Relaxed structures: amorphous Hf50Sr35Al15 oxide

A learned potential made each cell by melting and quenching, and DFT then relaxed it at 0 K.

A cell of the glass, with its volume free (Al6Hf20O63Sr14), relaxed in r2SCAN+rVV10:
103
Lattice="11.3762 0 0 0 11.3762 0 0 0 11.3762" pbc="T T T"
O 2 10.933 0.102
Sr 3.755 3.661 0.204
O 5.603 1.331 0.333
O 4.068 8.585 0.314
O 9.866 7.589 0.412
O 4.95 6.06 0.5
O 1.289 4.376 0.603
Sr 1.08 8.787 0.606
Hf 8.655 5.981 0.921
Hf 1.182 1.08 1.11
O 9.184 2.236 1.133
Hf 7.172 2.319 1.088
O 7.175 4.387 1.187
Sr 4.149 10.902 1.244
Sr 8.741 9.653 1.346
Hf 5.599 7.856 1.371
O 3.001 1.772 1.564
O 10.098 5.062 1.898
Al 0.287 4.212 2.02
O 11.026 11.303 2.179
O 7.358 6.767 2.271
O 7.839 0.608 2.477
O 0.089 2.479 2.452
O 6.014 9.497 2.538
Hf 5.835 5.094 2.564
O 3.969 4.266 2.651
O 2.14 9.858 2.692
O 6.098 2.844 2.876
Hf 9.689 1.543 2.963
O 10.789 8.697 2.97
O 4.843 6.944 3.158
Al 0.521 10.103 3.175
Hf 3.986 2.281 3.291
O 4.749 0.396 3.572
O 0.761 4.547 3.737
Hf 6.63 11.09 3.954
O 8.708 2.922 4.1
O 8.364 9.821 4.131
O 2.343 1.787 4.272
Sr 9.651 5.145 4.332
O 6.722 5.072 4.411
Sr 3.631 9.133 4.397
Sr 2.814 5.528 4.514
Sr 6.775 7.829 4.509
Hf 9.941 8.921 4.774
O 10.701 1.239 4.931
Hf 6.708 3.022 4.928
O 0.297 10.112 4.902
Hf 0.811 2.829 5.051
O 4.732 2.954 5.144
O 7.102 1.099 5.318
O 9.044 7.246 5.337
O 5.862 9.993 5.49
O 2.036 7.659 6.003
O 2.12 3.854 6.136
O 10.716 3.89 6.164
Sr 3.725 1.087 6.31
O 4.748 7.919 6.316
Hf 0.081 11.347 6.498
Sr 9.072 2.069 6.614
Sr 6.082 5.716 6.695
O 1.27 1.471 6.794
O 10.12 9.244 6.879
O 7.056 3.421 7.041
O 3.777 5.552 7.064
Al 3.367 7.232 7.086
Al 9.085 7.323 7.196
O 10.901 6.813 7.27
O 7.284 7.835 7.333
Hf 5.741 9.415 7.465
O 1.415 10.221 7.458
O 8.685 5.621 7.689
Hf 0.861 8.324 7.694
Hf 10.71 4.846 7.944
O 10.126 0.341 7.998
Hf 2.865 4.012 7.999
O 4.479 10.83 8.025
O 7.324 10.45 8.36
O 3.779 2.344 8.552
O 2.58 7.669 8.596
O 9.553 3.37 8.652
O 1.048 4.157 8.814
Hf 9.224 10.067 8.8
Hf 7.704 4.168 8.994
O 6.126 5.461 9.04
O 5.236 8.047 9.098
O 9.003 7.955 9.051
Sr 2.134 0.41 9.231
Sr 5.888 1.03 9.303
Hf 7.065 7.201 9.486
O 11.362 8.761 9.514
O 3.117 5.088 9.802
O 11.051 5.872 9.854
Al 10.339 7.429 10.12
Sr 9.894 1.71 10.295
O 7.44 2.671 10.3
Al 1.282 5.277 10.444
O 8.304 5.649 10.362
Hf 3.754 7.029 10.355
O 9.248 10.715 10.603
O 0.791 1.798 10.779
O 1.92 6.863 11.085
O 7.067 8.04 11.323

A cell of the glass, with its volume free (Al6Hf20O63Sr14), relaxed in r2SCAN+rVV10:
103
Lattice="11.3551 0 0 0 11.3551 0 0 0 11.3551" pbc="T T T"
Hf 0.837 1.767 0.117
O 2.506 0.047 0.209
Hf 6.419 0.863 0.207
O 7.615 10.582 0.333
Sr 3.148 6.688 0.409
O 4.417 3.566 0.844
Al 5.809 4.707 1.015
Sr 9.67 7.522 0.98
Hf 3.898 9.987 0.995
O 5.427 8.632 1.138
Hf 9.337 0.157 1.201
O 2.263 8.777 1.311
O 10.658 2.445 1.456
O 7.251 3.906 1.569
O 1.831 2.495 1.716
O 10.135 5.19 1.757
O 5.404 0.644 1.874
O 4.935 5.954 1.886
O 7.591 6.677 1.858
Al 3.095 3.632 1.958
O 2.038 5.051 2.095
Al 5.999 7.316 2.102
O 9.017 9.698 2.33
O 11.273 8.097 2.584
O 10.865 0.138 2.67
O 8.256 1.103 2.67
Hf 0.154 3.963 2.715
Hf 8.399 5.056 2.894
Al 1.572 8.493 2.894
O 3.897 9.98 3.087
Sr 6.761 10.339 3.149
Sr 2.022 0.59 3.317
Sr 5.97 2.484 3.556
O 3.7 3.622 3.589
O 5.917 7.941 3.725
Hf 10.531 9.685 3.666
O 9.627 3.706 3.754
O 2.641 7.425 3.812
Hf 9.846 1.645 3.861
O 1.221 9.811 4.022
O 0.397 2.34 4.108
O 6.69 4.782 4.074
Hf 2.837 5.381 4.17
O 0.906 5.025 4.431
O 8.71 6.271 4.614
Hf 4.152 8.707 4.627
O 9.763 11.17 5.005
Hf 6.609 6.465 5.087
O 4.533 6.704 5.403
O 10.508 8.542 5.373
O 5.601 9.997 5.436
O 5.415 1.335 5.524
O 2.465 0.642 5.669
O 8.887 2.149 5.678
Al 9.2 7.526 5.776
O 7.587 8.204 5.858
O 2.966 4.777 6.103
Sr 1.533 2.816 6.229
Hf 4.184 0.088 6.385
O 3.275 9.293 6.351
Al 9.309 0.67 6.482
Sr 0.779 6.797 6.484
Sr 9.386 4.334 6.559
Sr 0.823 10.308 6.651
O 6.493 5.588 6.867
Hf 6.955 9.738 7.04
Hf 4.244 5.82 7.247
O 9.656 6.658 7.208
O 7.804 0.163 7.271
O 10.636 0.625 7.575
Sr 6.382 2.34 7.553
O 0.363 4.536 7.59
O 4.152 1.312 7.947
O 2.749 6.983 7.9
O 5.313 10.004 8.132
O 0.16 8.548 8.271
O 4.878 4.247 8.356
Hf 3.694 8.702 8.442
O 8.239 9.056 8.413
O 5.295 7.24 8.516
O 7.973 4.009 8.686
O 2.568 10.507 8.686
Hf 6.82 5.573 8.959
Hf 9.83 7.75 9.011
Sr 9.295 11.156 9.399
Hf 0.74 4.814 9.468
Hf 3.642 0.507 9.722
O 8.085 6.728 9.915
O 5.402 1.967 10.138
O 2.587 2.229 10.129
Hf 4.148 3.603 10.113
O 2.633 4.989 10.11
O 10.931 6.254 10.073
O 0.031 3.206 10.318
Sr 6.58 8.786 10.346
O 3.549 8.708 10.431
O 9.971 9.03 10.547
Sr 0.99 9.558 10.523
O 5.748 5.059 10.649
O 5.071 10.848 10.791
Sr 9.1 3.758 11.1
O 10.966 0.227 11.179
O 8.346 1.505 11.157

A cell of the glass, with its volume free (Al6Hf20O63Sr14), relaxed in r2SCAN+rVV10:
103
Lattice="11.4484 0 0 0 11.4484 0 0 0 11.4484" pbc="T T T"
O 6.011 10.379 0.039
O 0.439 4.461 0.057
O 0.29 0.094 0.319
O 9.823 2.066 0.401
O 8.907 10.615 0.427
Hf 7.613 9.235 0.864
O 3.391 10.999 1.09
Sr 7.298 2.162 1.172
O 6.645 6.907 1.216
Hf 2.807 8.968 1.308
Hf 10.823 9.939 1.314
Al 11.087 1.334 1.428
O 3.085 6.868 1.399
O 9.437 8.353 1.364
Sr 3.221 2.04 1.529
Hf 4.965 5.782 1.534
Al 5.118 10.709 1.633
Al 0.267 4.212 1.851
O 9.978 4.295 1.89
O 0.791 2.541 2.153
O 5.882 4.148 2.233
O 1.069 9.183 2.202
O 5.417 0.853 2.408
Sr 8.819 6.265 2.399
O 6.61 9.902 2.519
O 10.621 0.064 2.586
O 4.257 9.301 2.644
O 3.547 4.67 2.87
Al 2.53 6.102 2.912
O 0.872 5.47 2.952
O 5.128 6.648 3.492
O 8.076 1.75 3.618
Hf 5.72 8.539 3.911
O 7.55 4.927 4.131
O 7.57 7.883 4.066
Hf 6.33 0.917 4.198
Hf 5.378 4.678 4.249
O 2.419 7.298 4.157
Sr 2.205 10.071 4.53
O 9.948 6.389 4.723
Hf 0.437 6.995 4.682
Sr 10.293 0.664 4.839
O 6.138 2.843 4.974
Hf 8.417 3.271 5.02
Sr 1.317 3.497 5.031
O 10.335 3.277 5.085
O 4.559 0.79 5.328
O 1.174 0.999 5.283
Hf 8.09 6.55 5.385
O 0.359 8.796 5.353
O 6.838 10.868 5.406
O 4.714 9.043 5.549
O 3.882 4.049 5.552
O 5.949 5.964 5.976
O 1.028 5.844 6.105
O 8.242 1.79 6.443
Hf 4.746 2.482 6.579
Sr 3.404 6.734 6.598
O 8.202 4.65 6.714
Hf 4.785 10.692 6.786
O 2.816 10.754 6.758
O 9.751 10.845 6.842
O 8.237 7.591 7.007
Hf 7.947 11.366 7.117
Hf 1.619 0.965 7.203
Sr 10.633 5.019 7.391
Al 6.621 5.191 7.391
O 5.759 0.939 7.681
O 0.729 2.785 7.667
Sr 11.43 9.096 7.68
O 3.264 2.01 7.772
O 5.751 3.762 7.851
O 6.588 10.004 7.947
O 2.421 8.106 8.32
Hf 7.227 8.219 8.555
O 0.674 11.366 8.57
Sr 7.965 2.882 8.68
O 5.208 7.833 8.674
O 7.145 5.997 8.854
O 4.287 10.487 8.966
O 10.897 6.845 9.109
O 9.159 9.134 9.075
O 7.885 0.546 9.152
O 2.211 4.787 9.167
Al 3.806 8.748 9.168
O 10.329 3.599 9.43
Hf 1.013 3.375 9.622
Hf 5.966 0.06 9.689
Sr 4.251 3.491 9.746
Sr 10.086 0.02 9.889
Sr 1.616 6.797 10.253
Sr 2.26 11.264 10.344
Hf 9.855 7.845 10.412
O 7.573 7.997 10.594
O 5.515 1.637 10.708
O 2.273 2.258 10.67
Hf 7.102 5.902 10.842
O 3.134 8.779 10.825
O 7.733 3.942 10.952
O 11.412 8.944 10.996
O 5.159 5.31 11.066
Hf 9.775 4.058 11.313
O 9.155 6.05 11.288

A cell of the glass, with its volume free (Al6Hf20O63Sr14), relaxed in r2SCAN+rVV10:
103
Lattice="11.3494 0 0 0 11.3494 0 0 0 11.3494" pbc="T T T"
O 1.594 6.339 0.097
O 8.993 6.503 0.151
Sr 1.833 3.109 0.337
O 3.816 8.247 0.357
O 5.046 10.531 0.363
O 10.093 0.669 0.528
O 2.852 0.783 0.568
Sr 5.256 1.685 0.633
Hf 5.888 8.66 0.62
O 7.913 8.615 0.989
O 3.958 3.595 1.109
O 5.83 6.573 1.123
Sr 7.771 11.056 1.106
O 6.696 4.184 1.417
O 1.899 9.871 1.445
O 9.439 3.408 1.462
Hf 2.273 7.657 1.607
Hf 9.745 8.146 1.718
O 0.718 1.758 2.046
Hf 4.768 5.096 1.986
O 0.389 7.59 2.317
Hf 2.195 0.386 2.451
Sr 10.981 5.126 2.494
Hf 10.514 0.567 2.587
O 6.708 1.409 2.589
O 3.001 5.981 2.612
O 5.948 9.224 2.579
O 9.7 10.025 2.575
Hf 7.823 3.01 2.672
O 9.283 6.664 2.93
O 3.848 10.981 3.329
O 3.195 8.295 3.459
O 9.182 1.592 3.599
Al 4.63 9.341 3.73
O 5.202 5.225 3.908
O 0.583 11.214 3.872
O 2.683 1.854 4.009
Sr 7.384 6.575 4.255
Sr 0.962 8.864 4.332
O 7.742 3.99 4.36
O 0.134 4.19 4.615
Hf 3.684 6.514 4.705
Sr 7.312 11.317 4.655
O 5.29 7.816 4.904
Hf 3.818 0.553 5.219
Hf 1.663 3.091 5.32
O 4.995 10.172 5.351
O 2.954 4.601 5.506
Sr 9.468 2.928 5.631
O 5.552 1.381 5.714
Sr 5.6 3.794 5.828
O 2.101 7.169 5.756
O 2.261 10.645 5.899
O 9.281 7.282 5.987
O 9.627 11.025 6.039
O 0.161 1.941 6.201
Sr 0.066 6.097 6.308
Al 5.783 8.884 6.259
O 7.438 9.401 6.34
Hf 0.325 11.262 6.268
O 2.887 1.781 6.639
O 0.05 9.206 6.693
O 4.41 6.138 6.765
Hf 9.371 9.2 6.99
O 6.92 6.1 7.157
O 1.179 3.979 7.325
Al 8.602 6.342 7.303
O 9.442 4.786 7.491
Hf 2.864 5.211 7.628
Sr 2.624 8.974 7.593
O 5.158 8.556 7.847
O 7.039 3.121 7.856
O 4.151 3.696 8.091
O 0.535 0.42 8.212
Hf 0.311 2.431 8.393
Hf 3.486 1.499 8.531
Al 8.554 3.641 8.519
O 1.319 6.412 8.539
Hf 5.547 6.708 8.516
O 9.562 2.184 8.588
O 9.172 7.388 8.574
O 9.246 9.97 8.848
Sr 7.325 0.355 8.854
Al 5.68 3.418 8.944
O 3.359 10.988 9.174
O 3.687 6.373 9.265
O 5.231 1.818 9.501
O 2.039 2.33 9.466
O 5.978 4.899 9.782
Sr 10.706 5.824 9.991
Al 2.217 7.074 9.973
O 1.967 8.83 9.979
O 11.172 3.342 10.234
O 8.551 4.237 10.161
O 6.72 7.31 10.152
Hf 8.515 8.494 10.216
Sr 0.003 10.476 10.199
O 7.077 9.875 10.411
O 7.685 1.619 10.923
Hf 9.459 2.464 11.06
Hf 3.219 10.23 11.098
O 10.319 8.653 11.154
Hf 7.263 5.537 11.268

A cell of the glass, with its volume free (Al6Hf20O63Sr14), relaxed in r2SCAN+rVV10:
103
Lattice="11.3342 0 0 0 11.3342 0 0 0 11.3342" pbc="T T T"
O 1.683 0.12 0.089
Al 9.528 8.987 0.052
O 2.687 8.705 0.344
Sr 6.738 10.827 0.277
Sr 7.339 6.644 0.396
O 7.409 2.143 0.509
O 0.135 2.192 0.526
Hf 1.823 3.901 0.772
Sr 0.986 7.216 1.133
O 6.445 4.452 1.256
Hf 0.099 11.031 1.322
Al 10.022 5.015 1.405
O 8.29 8.77 1.414
O 3.303 4.951 1.525
Hf 4.311 8.231 1.515
O 10.798 9.176 1.675
Sr 3.589 0.9 1.836
O 0.289 4.538 1.923
O 10.03 6.646 1.95
O 4.936 9.994 2.036
O 9.983 0.835 2.144
O 9.186 3.726 2.304
O 5.592 6.869 2.373
Hf 7.105 2.696 2.502
O 1.781 2.611 2.555
Hf 4.965 4.971 2.682
O 7.175 0.66 2.773
Hf 11.113 2.585 2.828
O 2.827 7.631 2.815
O 1.404 10.905 2.832
O 5.141 2.784 3.031
Hf 9.416 8.27 3.003
Hf 8.893 0.532 3.895
O 6.846 4.537 3.871
O 8.796 6.623 4.097
O 8.286 9.786 4.084
Hf 8.838 4.595 4.219
Sr 5.883 10.357 4.166
O 8.303 2.433 4.271
O 10.952 1.113 4.385
O 10.84 3.901 4.431
O 4.15 5.472 4.477
Hf 3.135 7.435 4.733
O 10.684 9.102 4.698
Sr 2.026 4.08 4.762
Hf 1.028 10.678 4.791
O 4.828 8.37 5.303
Sr 6.504 6.649 5.379
O 2.116 9.107 5.42
O 2.483 0.562 5.48
Sr 5.687 2.967 5.698
O 1.779 6.332 5.706
O 8.858 0.289 5.924
Sr 10.65 6.499 6.002
Hf 9.146 9.585 6.043
O 5.875 0.586 6.13
O 8.9 4.799 6.192
O 8.428 7.769 6.425
Sr 10.2 2.402 6.581
O 1.417 2.931 6.85
O 0.275 11.145 6.821
O 6.167 5.001 7.159
Hf 1.809 1.063 7.273
O 7.652 2.653 7.267
Sr 4.842 9.878 7.256
O 7.414 9.937 7.309
Hf 7.376 0.683 7.515
Sr 1.388 8.257 7.646
O 10.046 9.159 7.853
Hf 8.043 4.512 7.99
O 4.318 3.089 8.198
O 0.268 6.229 8.183
O 6.011 7.817 8.363
Hf 7.925 8.243 8.43
O 3.176 0.283 8.544
Sr 2.024 4.55 8.592
Al 5.208 4.569 8.559
O 9.115 0.707 8.651
O 9.843 3.971 8.732
O 8.553 6.35 8.893
O 3.5 8.642 8.904
Hf 10.656 10.781 8.888
O 0.427 1.266 9.024
O 6.187 0.748 9.146
O 4.119 5.797 9.129
O 1.062 9.865 9.322
Al 4.681 7.432 9.44
Hf 4.445 1.552 9.617
O 6.604 4.189 9.663
Hf 10.444 5.843 9.748
O 8.141 9.1 10.208
Hf 2.808 10.035 10.246
O 2.403 2.73 10.448
Sr 9.397 2.355 10.518
Al 1.152 1.554 10.564
O 10.419 7.612 10.704
O 0.89 5.174 10.778
O 10.231 10.637 10.936
O 4.307 11.236 10.907
O 5.225 7.754 11.08
Al 6.323 3.389 11.21
O 9.294 4.874 11.201
O 4.814 2.571 11.264

A cell of the glass, with its volume free (Al6Hf20O63Sr14), relaxed in r2SCAN+rVV10:
103
Lattice="11.4057 0 0 0 11.4057 0 0 0 11.4057" pbc="T T T"
O 0.345 8.868 0.013
O 3.596 1.408 0.09
O 2.512 7.02 0.119
Al 5.916 9.365 0.09
O 7.362 8.396 0.218
O 0.792 2.235 0.339
O 3.551 4.427 0.417
Hf 2.475 8.975 0.423
O 9.118 1.948 0.544
O 5.947 2.488 0.532
O 6.339 11.015 0.528
Al 4.256 2.894 0.784
O 8.88 6.247 0.758
Sr 11.247 6.54 0.835
Hf 4.522 6.311 0.911
O 4.597 8.588 1.143
Sr 7.884 3.962 1.216
O 1.726 10.852 1.344
O 10.636 3.999 1.359
O 6.344 6.149 1.581
O 10.331 11.239 1.828
Hf 5.663 0.903 1.935
Hf 10.483 1.885 2.035
Hf 7.934 7.463 2.103
Sr 1.712 4.079 2.226
Hf 0.06 9.652 2.158
O 9.83 8.41 2.299
O 1.868 8.537 2.321
O 4.161 2.446 2.509
O 3.664 5.804 2.684
O 4.507 10.89 2.721
Al 5.01 9.243 2.858
O 6.755 8.934 3.026
O 7.167 0.837 3.067
O 0.906 6.145 3.11
O 0.748 2.173 3.246
Sr 2.546 0.613 3.551
O 9.452 1.831 3.724
O 7.396 3.911 3.762
Hf 2.548 7.087 3.788
O 8.249 6.589 3.868
Sr 8.793 10.53 3.866
O 4.186 8.354 4.072
O 0.028 9.871 4.12
Sr 4.962 4.321 4.339
Sr 10.608 7.072 4.501
Hf 7.571 2.084 4.678
O 5.616 2.061 5.247
Hf 8.323 5.029 5.318
Sr 6.312 7.689 5.307
Sr 10.986 2.615 5.402
O 10.401 4.88 5.423
O 3.333 6.076 5.467
O 1.426 7.891 5.452
O 7.898 0.377 5.737
O 1.808 11.279 5.701
O 6.463 5.412 6.018
Hf 0.565 9.663 6.126
O 8.407 3.19 6.2
O 9.901 9.693 6.296
O 8.972 6.665 6.576
Al 5.132 1.556 6.834
O 3.364 1.878 6.798
Hf 2.937 7.442 6.901
O 7.495 9.265 6.865
O 4.841 7.958 7.308
O 2.435 9.348 7.343
Hf 8.628 11.007 7.356
O 0.86 3.02 7.545
O 4.781 11.21 7.472
Hf 2.679 11.316 7.475
O 9.774 1.248 7.656
Hf 9.146 8.133 7.825
O 11.356 8.303 7.868
O 0.566 11.006 7.872
Al 2.535 2.801 8.022
Sr 11.185 5.426 7.962
O 5.851 2.461 8.13
Hf 5.949 9.391 8.239
Sr 5.585 5.096 8.267
O 2.139 6.419 8.378
Sr 8.143 2.904 8.636
Hf 11.348 1.558 8.735
O 7.24 11.139 8.808
O 3.381 4.009 8.868
O 7.26 7.892 8.915
O 2.16 1.337 9.057
O 9.6 9.862 9.089
O 9.696 6.867 9.419
Hf 0.181 9.636 9.421
O 10.432 3.128 9.612
Sr 5.384 0.876 9.914
O 7.438 4.89 9.884
O 5.076 9.597 10.007
Hf 2.719 5.472 10.063
O 2.211 10.177 10.155
O 11.29 0.196 10.279
O 4.661 6.216 10.303
Hf 7.993 6.685 10.388
O 0.84 4.889 10.611
Hf 1.806 0.63 11.133
Al 11.176 3.557 11.141
Sr 8.822 11.102 11.196
